Relaxed structures from a DFT study of SiI2CH2CHCH2 adsorbed on Si-terminated PtSi(011) (axes b < a < c)

They can include metastable forms and reference structures, such as a clean host or a free molecule. Learned potentials proposed many of the starting structures, and made any amorphous part.

A slab (C3H5I2Pt48Si49), relaxed in rev-vdW-DF2 with the first 48 atoms held:
107
Lattice="13.2958 0 0 -5.9615 11.8844 0 0 0 25" pbc="T T F"
Si 6.135 1.099 6
Si 12.101 1.52 6
Si 1.321 4.07 6
Si 7.286 4.491 6
Si -3.494 7.041 6
Si 2.472 7.462 6
Si 4.988 10.012 6
Si -2.342 10.433 6
Pt 3.877 0.831 6.859
Pt 8.06 2.352 6.859
Pt -0.938 3.802 6.859
Pt 3.245 5.323 6.859
Pt 7.544 6.773 6.859
Pt -1.569 8.294 6.859
Pt 2.729 9.744 6.859
Pt 6.912 11.265 6.859
Pt 10.164 0.376 7.21
Pt 1.167 1.826 7.21
Pt 5.35 3.347 7.21
Pt 9.648 4.797 7.21
Pt 0.535 6.318 7.21
Pt 4.834 7.768 7.21
Pt -4.279 9.289 7.21
Pt 0.019 10.739 7.21
Si 7.906 0.108 8.069
Si 10.422 2.658 8.069
Si 3.091 3.079 8.069
Si 5.607 5.629 8.069
Si -1.723 6.051 8.069
Si 0.793 8.601 8.069
Si 6.758 9.022 8.069
Si -4.021 11.572 8.069
Si 4.608 0.151 9.099
Si 7.124 2.701 9.099
Si -0.206 3.122 9.099
Si 2.31 5.672 9.099
Si 8.275 6.093 9.099
Si -2.505 8.643 9.099
Si 3.461 9.065 9.099
Si 5.977 11.615 9.099
Pt 0.567 0.984 9.958
Pt 4.866 2.433 9.958
Pt 9.049 3.955 9.958
Pt 0.051 5.405 9.958
Pt 4.234 6.926 9.958
Pt 8.533 8.376 9.958
Pt -0.58 9.897 9.958
Pt 3.719 11.347 9.958
Pt 1.577 7.924 10.224
Pt 6.954 0.452 10.299
Pt 11.174 1.977 10.28
Pt 2.126 3.433 10.257
Pt 6.368 4.944 10.282
Pt -2.696 6.395 10.258
Pt 5.797 9.386 10.255
Pt -3.276 10.888 10.258
Si -0.71 7.615 10.968
Si 2.837 1.299 11.133
Si 8.933 1.65 11.118
Si 4.13 4.587 11.088
Si 6.53 7.248 11.113
Si 7.782 10.565 11.115
Si -1.99 4.266 11.176
Si 1.714 10.202 11.21
Si 3.203 7.175 12.231
Si -0.465 1.256 12.307
Si 5.515 1.621 12.308
Si 8.053 4.201 12.305
Si 0.681 4.57 12.304
Si 9.128 7.582 12.267
Si -1.611 10.151 12.277
Si 4.352 10.579 12.295
Pt 0.875 6.91 12.8
Pt 10.52 1.017 13.049
Pt -1.868 7.833 13.005
Pt 5.175 8.378 12.988
Pt -3.941 9.905 13.023
Pt 1.521 2.421 13.065
Pt 5.714 3.945 13.085
Pt 10.011 5.385 13.128
Pt 3.559 0.427 13.221
Pt 7.794 1.907 13.198
Pt 3 4.847 13.153
Pt 7.244 6.387 13.232
Pt 6.652 10.817 13.19
Pt 0.354 11.268 13.16
Pt -1.24 3.464 13.32
Pt 2.426 9.31 13.464
Si 4.944 6.114 13.975
Si 0.063 8.877 14.085
Si 2.667 11.713 14.146
Si 1.264 0.154 14.179
Si 3.806 2.708 14.19
Si 9.744 3.165 14.229
Si -0.97 5.885 14.165
Si 7.466 8.687 14.186
Si 2.693 8.804 15.766
C -0.306 6.577 15.861
C -0.13 8.138 15.886
H 0.669 6.09 16.027
H -1.063 8.573 16.282
I 4.042 6.596 16.474
H -0.969 6.272 16.688
C 1.051 8.623 16.751
H 0.854 9.658 17.086
I 4.03 10.487 17.087
H 1.191 8.019 17.663

A slab (C3H5I2Pt48Si49), relaxed in rev-vdW-DF2 with the first 48 atoms held:
107
Lattice="13.2958 0 0 -5.9615 11.8844 0 0 0 25" pbc="T T F"
Si 6.135 1.099 6
Si 12.101 1.52 6
Si 1.321 4.07 6
Si 7.286 4.491 6
Si -3.494 7.041 6
Si 2.472 7.462 6
Si 4.988 10.012 6
Si -2.342 10.433 6
Pt 3.877 0.831 6.859
Pt 8.06 2.352 6.859
Pt -0.938 3.802 6.859
Pt 3.245 5.323 6.859
Pt 7.544 6.773 6.859
Pt -1.569 8.294 6.859
Pt 2.729 9.744 6.859
Pt 6.912 11.265 6.859
Pt 10.164 0.376 7.21
Pt 1.167 1.826 7.21
Pt 5.35 3.347 7.21
Pt 9.648 4.797 7.21
Pt 0.535 6.318 7.21
Pt 4.834 7.768 7.21
Pt -4.279 9.289 7.21
Pt 0.019 10.739 7.21
Si 7.906 0.108 8.069
Si 10.422 2.658 8.069
Si 3.091 3.079 8.069
Si 5.607 5.629 8.069
Si -1.723 6.051 8.069
Si 0.793 8.601 8.069
Si 6.758 9.022 8.069
Si -4.021 11.572 8.069
Si 4.608 0.151 9.099
Si 7.124 2.701 9.099
Si -0.206 3.122 9.099
Si 2.31 5.672 9.099
Si 8.275 6.093 9.099
Si -2.505 8.643 9.099
Si 3.461 9.065 9.099
Si 5.977 11.615 9.099
Pt 0.567 0.984 9.958
Pt 4.866 2.433 9.958
Pt 9.049 3.955 9.958
Pt 0.051 5.405 9.958
Pt 4.234 6.926 9.958
Pt 8.533 8.376 9.958
Pt -0.58 9.897 9.958
Pt 3.719 11.347 9.958
Pt 6.359 4.935 10.25
Pt -2.681 6.452 10.228
Pt 6.954 0.461 10.276
Pt 11.155 1.959 10.267
Pt 2.147 3.434 10.267
Pt 1.544 7.892 10.286
Pt 5.804 9.384 10.269
Pt -3.266 10.876 10.262
Si -1.933 4.279 10.986
Si 2.862 1.286 11.119
Si 4.114 4.626 11.114
Si 6.502 7.239 11.118
Si 1.704 10.198 11.13
Si 7.809 10.537 11.129
Si 8.894 1.669 11.184
Si -0.671 7.574 11.158
Si -0.394 1.14 12.265
Si 5.589 1.606 12.295
Si 8.009 4.174 12.28
Si 0.732 4.619 12.298
Si 3.18 7.156 12.323
Si 9.19 7.595 12.271
Si -1.536 10.107 12.312
Si 4.413 10.513 12.27
Pt 10.01 5.372 12.82
Pt 10.534 0.932 13.02
Pt 1.565 2.398 13.021
Pt -1.178 3.331 13.004
Pt 5.7 3.938 12.98
Pt 5.195 8.345 13.048
Pt -3.872 9.866 13.054
Pt 0.445 11.349 13.085
Pt 3.608 0.39 13.201
Pt 3.02 4.87 13.221
Pt 7.224 6.358 13.192
Pt 0.868 6.844 13.202
Pt -1.778 7.804 13.241
Pt 2.427 9.32 13.244
Pt 6.716 10.772 13.221
Pt 7.898 2.015 13.509
Si 3.818 2.69 14.079
Si 9.988 3.218 14.057
Si 2.721 11.619 14.092
Si 1.33 0.138 14.176
Si -1.308 5.535 14.234
Si 4.961 6.107 14.198
Si 7.495 8.624 14.19
Si 0.132 9.051 14.198
Si 7.724 2.458 15.846
C 10.251 3.751 15.882
C -2.082 4.986 15.974
H 8.351 4.801 16.181
H 10.767 2.884 16.332
H -2.643 5.881 16.291
C 8.852 3.874 16.521
H -1.294 4.804 16.721
I 8.779 0.281 16.911
I 5.514 2.65 17.02
H 8.868 3.889 17.623
